Relaxed surfaces of Cs3Lu2Cl9 (R-3c)

Miller indices refer to the conventional cell with roughly a = 13.0 Å, c = 18.3 Å. A slab's termination, or an adsorbate's site, needn't be the most stable one. Unless it was free, the lattice is the bulk crystal's, which may come from another functional.

A (01-12) slab (36 Cl, 12 Cs and 8 Lu atoms), relaxed in r2SCAN:
56
Lattice="9.6835 0 0 0 12.99 0 0 0 30.574" pbc="T T F"
Cl 1.335 1.356 8.261
Cl 6.177 5.139 8.261
Cl 7.747 8.674 9.444
Cl 2.906 10.811 9.444
Cs 7.725 2.209 9.506
Cs 2.884 4.286 9.506
Lu 2.076 0.011 10.233
Lu 6.917 6.484 10.233
Cl 4.332 1.134 10.517
Cl 9.173 5.361 10.517
Cl 4.435 7.409 10.635
Cl 9.277 12.076 10.635
Cs 0.92 8.662 11.728
Cs 5.761 10.824 11.728
Cl 0.988 2.003 11.777
Cl 5.83 4.492 11.777
Cl 7.126 7.459 12.768
Cl 2.285 12.026 12.768
Cl 7.291 1.163 12.873
Cl 2.449 5.332 12.873
Lu 9.502 0.013 13.15
Lu 4.66 6.482 13.15
Cl 3.888 8.713 13.987
Cl 8.73 10.772 13.987
Cs 3.926 2.19 14.15
Cs 8.767 4.305 14.15
Cl 0.599 1.057 15.288
Cl 5.441 5.438 15.288
Cl 0.36 7.552 15.286
Cl 5.201 11.933 15.286
Cs 6.717 8.685 16.424
Cs 1.875 10.8 16.424
Cl 6.754 2.218 16.587
Cl 1.912 4.277 16.587
Lu 1.141 6.508 17.424
Lu 5.983 12.977 17.424
Cl 3.352 7.658 17.701
Cl 8.193 11.827 17.701
Cl 3.516 0.964 17.806
Cl 8.358 5.531 17.806
Cs 0.04 2.166 18.846
Cs 4.881 4.329 18.846
Cl 9.654 8.498 18.797
Cl 4.813 10.987 18.797
Cl 6.208 0.914 19.939
Cl 1.366 5.581 19.939
Cl 6.311 7.629 20.057
Cl 1.469 11.856 20.057
Lu 8.567 6.506 20.341
Lu 3.725 12.979 20.341
Cl 2.895 2.179 21.13
Cl 7.737 4.316 21.13
Cs 2.917 8.704 21.068
Cs 7.759 10.781 21.068
Cl 9.307 7.851 22.313
Cl 4.465 11.634 22.313

A (01-12) slab with CO added as an adsorbate (1 C, 36 Cl, 12 Cs, 8 Lu and 1 O atoms), relaxed in r2SCAN with the first 44 atoms held:
58
Lattice="9.6835 0 0 0 12.99 0 0 0 30.574" pbc="T T F"
Cl 1.335 1.356 7.011
Cl 6.177 5.139 7.011
Cl 7.747 8.674 8.194
Cl 2.906 10.811 8.194
Cs 7.725 2.209 8.256
Cs 2.884 4.286 8.256
Lu 2.076 0.011 8.983
Lu 6.917 6.484 8.983
Cl 4.332 1.134 9.267
Cl 9.173 5.361 9.267
Cl 4.435 7.409 9.385
Cl 9.277 12.076 9.385
Cl 0.988 2.003 10.527
Cl 5.83 4.492 10.527
Cs 0.92 8.662 10.478
Cs 5.761 10.824 10.478
Cl 7.126 7.459 11.518
Cl 2.285 12.026 11.518
Cl 7.291 1.163 11.623
Cl 2.449 5.332 11.623
Lu 9.502 0.013 11.9
Lu 4.66 6.482 11.9
Cl 3.888 8.713 12.737
Cl 8.73 10.772 12.737
Cs 3.926 2.19 12.9
Cs 8.767 4.305 12.9
Cl 0.599 1.057 14.038
Cl 5.441 5.438 14.038
Cl 0.36 7.552 14.036
Cl 5.201 11.933 14.036
Cs 6.717 8.685 15.174
Cs 1.875 10.8 15.174
Cl 6.754 2.218 15.337
Cl 1.912 4.277 15.337
Lu 1.141 6.508 16.174
Lu 5.983 12.977 16.174
Cl 3.352 7.658 16.451
Cl 8.193 11.827 16.451
Cl 3.516 0.964 16.556
Cl 8.358 5.531 16.556
Cl 9.654 8.498 17.547
Cl 4.813 10.987 17.547
Cs 0.04 2.166 17.596
Cs 4.881 4.329 17.596
Cl 6.202 0.922 18.686
Cl 1.369 5.577 18.686
Cl 6.313 7.621 18.812
Cl 1.472 11.85 18.799
Lu 8.57 6.504 19.092
Lu 3.721 12.977 19.085
Cs 2.915 8.693 19.815
Cs 7.768 10.806 19.838
Cl 2.894 2.176 19.882
Cl 7.746 4.308 19.882
Cl 9.32 7.836 21.066
Cl 4.466 11.655 21.072
C 7.329 0.644 22.005
O 6.85 1.493 22.565

A (01-12) slab with CO added as an adsorbate (1 C, 36 Cl, 12 Cs, 8 Lu and 1 O atoms), relaxed in r2SCAN with the first 44 atoms held:
58
Lattice="9.6835 0 0 0 12.99 0 0 0 30.574" pbc="T T F"
Cl 1.335 1.356 7.011
Cl 6.177 5.139 7.011
Cl 7.747 8.674 8.194
Cl 2.906 10.811 8.194
Cs 7.725 2.209 8.256
Cs 2.884 4.286 8.256
Lu 2.076 0.011 8.983
Lu 6.917 6.484 8.983
Cl 4.332 1.134 9.267
Cl 9.173 5.361 9.267
Cl 4.435 7.409 9.385
Cl 9.277 12.076 9.385
Cl 0.988 2.003 10.527
Cl 5.83 4.492 10.527
Cs 0.92 8.662 10.478
Cs 5.761 10.824 10.478
Cl 7.126 7.459 11.518
Cl 2.285 12.026 11.518
Cl 7.291 1.163 11.623
Cl 2.449 5.332 11.623
Lu 9.502 0.013 11.9
Lu 4.66 6.482 11.9
Cl 3.888 8.713 12.737
Cl 8.73 10.772 12.737
Cs 3.926 2.19 12.9
Cs 8.767 4.305 12.9
Cl 0.599 1.057 14.038
Cl 5.441 5.438 14.038
Cl 0.36 7.552 14.036
Cl 5.201 11.933 14.036
Cs 6.717 8.685 15.174
Cs 1.875 10.8 15.174
Cl 6.754 2.218 15.337
Cl 1.912 4.277 15.337
Lu 1.141 6.508 16.174
Lu 5.983 12.977 16.174
Cl 3.352 7.658 16.451
Cl 8.193 11.827 16.451
Cl 3.516 0.964 16.556
Cl 8.358 5.531 16.556
Cl 9.654 8.498 17.547
Cl 4.813 10.987 17.547
Cs 0.04 2.166 17.596
Cs 4.881 4.329 17.596
Cl 6.212 0.917 18.687
Cl 1.369 5.579 18.688
Cl 6.314 7.626 18.801
Cl 1.473 11.858 18.809
Lu 8.569 6.503 19.089
Lu 3.73 12.98 19.092
Cs 2.916 8.696 19.817
Cs 7.757 10.78 19.817
Cl 2.905 2.181 19.885
Cl 7.74 4.314 19.879
Cl 9.304 7.843 21.064
Cl 4.472 11.635 21.064
O 7.738 3.82 25.906
C 7.574 2.738 26.172
